Relaxed structures from a DFT study of the etch step (*Ge)2(*GeH)GeF + HF(g) + NH3(g) → (*Ge)2GeF2 + *GeH2 + NH3(g) (HF breaking the Ge-Ge dimer bond, with NH3 as the proton's relay) on Ge(100)-(2×1), with one H on each dimer atom

They can include metastable forms, forms that only their symmetry keeps from distorting, and reference structures, such as a clean host or a free molecule. Many lattices were held, and may come from another functional. Learned potentials proposed many of the starting structures, and made any amorphous part.

A slab (2 F, 56 Ge and 24 H atoms), relaxed in r2SCAN+rVV10 with the first 32 atoms held:
82
Lattice="11.3135 0 0 0 11.3135 0 0 0 27.5" pbc="T T F"
H 3.677 0.849 6.007
H 9.331 0.846 6
H 4.808 1.98 6.007
H 10.467 1.982 6
H 0.846 3.674 6
H 6.505 3.677 6.007
H 1.982 4.811 6
H 7.637 4.808 6.007
H 3.674 6.503 6
H 9.334 6.505 6.007
H 4.811 7.639 6
H 10.465 7.637 6.007
H 0.849 9.334 6.007
H 6.503 9.331 6
H 1.98 10.465 6.007
H 7.639 10.467 6
Ge 2.828 0 6.937
Ge 8.485 0 6.937
Ge 0 2.828 6.937
Ge 5.657 2.828 6.937
Ge 2.828 5.657 6.937
Ge 8.485 5.657 6.937
Ge 0 8.485 6.937
Ge 5.657 8.485 6.937
Ge 1.414 1.414 8.352
Ge 7.071 1.414 8.352
Ge 4.243 4.243 8.352
Ge 9.899 4.243 8.352
Ge 1.414 7.071 8.352
Ge 7.071 7.071 8.352
Ge 4.243 9.899 8.352
Ge 9.899 9.899 8.352
Ge 11.29 0.023 9.761
Ge 2.825 2.846 9.766
Ge 8.512 2.802 9.766
Ge 0.005 5.642 9.758
Ge 5.628 5.686 9.762
Ge 2.847 8.467 9.766
Ge 8.467 8.489 9.767
Ge 5.672 11.309 9.759
Ge 4.267 1.432 11.133
Ge 7.067 4.246 11.084
Ge 9.881 7.046 11.134
Ge 1.412 9.903 11.096
Ge 1.411 4.246 11.216
Ge 7.067 9.903 11.218
Ge 9.903 1.41 11.268
Ge 4.24 7.074 11.268
Ge 2.834 0.001 12.467
Ge 5.704 2.858 12.515
Ge 8.455 5.608 12.515
Ge 0 8.48 12.465
Ge 0.031 2.845 12.693
Ge 2.784 5.658 12.695
Ge 5.654 8.53 12.697
Ge 8.47 11.283 12.693
Ge 1.489 1.334 14.013
Ge 7.023 1.455 14.028
Ge 4.229 4.128 13.999
Ge 9.858 4.288 14.028
Ge 7.185 7.084 13.998
Ge 1.333 7.16 14.032
Ge 9.98 9.824 14.011
Ge 4.152 9.98 14.035
Ge 5.56 5.754 15.236
Ge 5.139 0.52 15.293
Ge 3.346 2.265 15.312
Ge 10.792 6.175 15.29
Ge 9.048 7.967 15.309
Ge 2.292 9.019 15.304
Ge 0.525 10.788 15.273
Ge 8.555 2.758 15.401
F 4.372 6.942 15.789
H 9.547 1.764 16.028
H 7.829 3.486 16.533
H 5.515 0.144 16.744
H 11.165 5.799 16.741
H 8.637 8.342 16.748
H 0.126 11.186 16.713
H 2.969 2.675 16.751
F 6.126 5.182 16.791
H 2.624 8.688 16.769
